Relaxed crystal structures

IrGa3 (Cmcm), relaxed in r2SCAN:
{"group": "Cmcm", "cell": {"a": 3.579, "b": 8.85, "c": 8.111}, "sites": [["Ir", "4c", 0, 0.2249, 0.25], ["Ga", "4c", 0, 0.9403, 0.25], ["Ga", "8f", 0, 0.3595, 0.5405]]}

CoGa3 (Cmcm), relaxed in r2SCAN:
{"group": "Cmcm", "cell": {"a": 3.121, "b": 8.888, "c": 8.207}, "sites": [["Co", "4c", 0, 0.2337, 0.25], ["Ga", "4c", 0, 0.9517, 0.25], ["Ga", "8f", 0, 0.3614, 0.5423]]}

IrGa3 (Cmcm), relaxed in r2SCAN:
{"group": "Cmcm", "cell": {"a": 3.782, "b": 16.985, "c": 4.268}, "sites": [["Ir", "4c", 0, 0.1532, 0.25], ["Ga", "4c", 0, 0.7529, 0.25], ["Ga", "4c", 0, 0.9172, 0.25], ["Ga", "4c", 0, 0.5521, 0.25]]}

PtGa3 (Cmcm), relaxed in r2SCAN:
{"group": "Cmcm", "cell": {"a": 3.757, "b": 8.739, "c": 8.118}, "sites": [["Pt", "4c", 0, 0.2115, 0.25], ["Ga", "4c", 0, 0.922, 0.25], ["Ga", "8f", 0, 0.3621, 0.5396]]}

ReGa3 (Cmcm), relaxed in r2SCAN:
{"group": "Cmcm", "cell": {"a": 3.448, "b": 8.919, "c": 8.377}, "sites": [["Re", "4c", 0, 0.2695, 0.25], ["Ga", "4c", 0, 0.9832, 0.25], ["Ga", "8f", 0, 0.3517, 0.5541]]}
